Relaxed structures from a DFT study of Ge on Y's site in Y2O3 (Ia-3)

They can include metastable forms and reference structures, such as a clean host or a free molecule. Learned potentials proposed many of the starting structures, and made any amorphous part.

A periodic cell (GeO96Y63, charge -1), relaxed in r2SCAN:
160
Lattice="0 -10.6089 -10.6089 10.6089 0 10.6089 -10.6089 -10.6089 0" pbc="T T T"
O -1.67 -11.894 -9.448
O -4.143 -14.301 -9.33
O -6.584 -17.043 -9
Y -7.969 -18.56 -7.952
Y -4.957 -15.912 -7.953
Y -2.646 -13.26 -7.953
Y -0.342 -10.589 -7.976
O -6.578 -14.749 -6.916
O -4.028 -11.765 -6.914
O 1.255 -9.431 -6.895
O -6.499 -19.516 -6.563
O -4.142 -17.513 -6.566
O -1.146 -12.218 -6.582
O -9.024 -17.171 -6.456
O -3.696 -14.64 -6.454
O -1.633 -9.311 -6.454
Y -5.302 -13.263 -5.65
Y -0.011 -7.948 -5.641
Y -2.654 -16.261 -5.295
Y -7.957 -15.571 -5.309
Y -2.647 -10.949 -5.311
Y 2.664 -10.239 -5.293
Y 0.006 -13.242 -4.96
Y -5.316 -18.556 -4.95
O -3.696 -19.95 -4.152
O -1.591 -14.639 -4.156
O -6.92 -17.176 -4.129
O 1.594 -11.872 -4.135
O -3.688 -9.331 -4.145
O -1.158 -17.529 -4.026
O -6.449 -14.318 -4.038
O -4.133 -12.219 -4.043
O 1.133 -8.971 -3.998
O -1.173 -6.901 -4.021
O -4.027 -17.074 -3.684
O -9.338 -14.771 -3.712
O 1.276 -14.751 -3.694
O -1.268 -11.766 -3.703
O 4.025 -9.413 -3.657
Y -2.649 -18.578 -2.651
Y -0.342 -15.92 -2.651
Y -7.947 -13.266 -2.659
Y -2.647 -13.265 -2.66
Y 2.658 -13.252 -2.665
Y -4.952 -10.616 -2.658
Y 5.646 -10.612 -2.671
Y -5.648 -15.908 -2.643
Y 0.339 -10.6 -2.646
Y -2.658 -7.953 -2.643
Y 2.64 -7.938 -2.639
Y -0.348 -5.294 -2.644
O -6.566 -11.791 -1.689
O -1.27 -20.076 -1.609
O 1.278 -17.08 -1.618
O -4.01 -14.765 -1.628
O 4.03 -11.769 -1.614
O -1.285 -9.448 -1.597
O 1.269 -6.441 -1.579
O -1.15 -14.31 -1.281
O -9.436 -12.268 -1.315
O 1.162 -12.217 -1.277
O -4.157 -8.998 -1.266
O 6.457 -9.001 -1.28
O 4.136 -6.901 -1.257
O -1.148 -3.687 -1.257
O -1.602 -17.201 -1.16
O 3.695 -14.634 -1.161
O -3.666 -11.879 -1.186
O 6.902 -11.878 -1.164
O -1.613 -6.574 -1.151
O -6.918 -14.641 -1.149
O 1.601 -9.33 -1.145
Y 0.012 -18.589 -0.346
Y 5.308 -13.261 -0.346
Y -5.298 -13.232 -0.347
Y -0.009 -7.956 -0.338
Y 2.649 -16.256 -0.001
Y -2.652 -15.575 -0.008
Y -7.91 -10.96 0.033
Y 2.652 -10.957 -0.004
Y -2.678 -10.262 0.016
Y 7.948 -10.264 0.003
Y 2.663 -5.634 0.021
Y -2.639 -4.946 0.012
Y -0.002 -13.261 0.34
Y 5.299 -7.96 0.344
Y -5.315 -7.956 0.368
Y 0.038 -2.6 0.377
O -6.249 -12.011 1.142
O 1.61 -14.633 1.155
O -1.607 -11.883 1.152
O -6.937 -9.277 1.174
O 3.692 -9.341 1.159
O -3.688 -6.568 1.172
O 6.896 -6.575 1.155
O 1.143 -17.506 1.266
O -4.138 -14.323 1.26
O 4.147 -12.218 1.27
O -1.163 -8.998 1.281
O 9.42 -8.977 1.27
O 1.154 -6.917 1.282
O 1.655 -4.024 1.289
O 1.121 -0.949 1.388
O -1.27 -14.757 1.593
O 1.275 -11.767 1.604
O -4.032 -9.426 1.632
O 6.567 -9.445 1.609
O 4.023 -6.477 1.613
O -1.256 -4.144 1.624
Y 0.338 -15.909 2.65
Y -2.662 -13.265 2.643
Y 2.652 -13.263 2.65
Y 5.632 -5.292 2.636
Y -5.661 -10.628 2.692
Y -0.349 -10.616 2.65
Y 4.96 -10.613 2.65
Y -2.665 -7.964 2.664
Y 2.651 -7.968 2.655
Y 7.945 -7.947 2.654
Y 0.324 -5.343 2.662
Ge 2.52 -2.941 2.799
O -3.972 -11.774 3.681
O 1.275 -9.463 3.694
O -1.279 -6.477 3.713
O 9.321 -6.45 3.697
O 3.932 -4.156 3.667
O 1.163 -14.299 4.022
O -1.143 -12.231 4.024
O 4.148 -9.004 4.026
O 6.444 -6.902 4.026
O 1.167 -3.754 4.035
O 3.7 -11.884 4.141
O -1.603 -9.345 4.149
O 6.896 -4.046 4.12
O 1.607 -6.605 4.159
O 3.928 -1.107 4.402
Y -0.002 -7.978 4.971
Y 5.3 -2.631 4.974
Y -2.645 -10.967 5.301
Y 2.657 -10.269 5.306
Y 7.944 -5.641 5.303
Y 2.649 -4.994 5.335
Y 0.004 -13.265 5.648
Y 5.308 -7.96 5.649
O 1.615 -11.891 6.444
O 3.703 -6.591 6.473
O 8.993 -4.027 6.467
O 1.167 -9.01 6.579
O 4.144 -3.72 6.579
O 6.489 -1.624 6.588
O -1.26 -11.773 6.914
O 4.04 -9.45 6.902
O 6.574 -6.465 6.914
Y 0.368 -10.63 7.969
Y 2.662 -7.975 7.968
Y 4.964 -5.308 7.967
Y 7.973 -2.644 7.971
O 6.585 -4.146 9.007
O 4.147 -6.91 9.341
O 1.627 -9.341 9.43
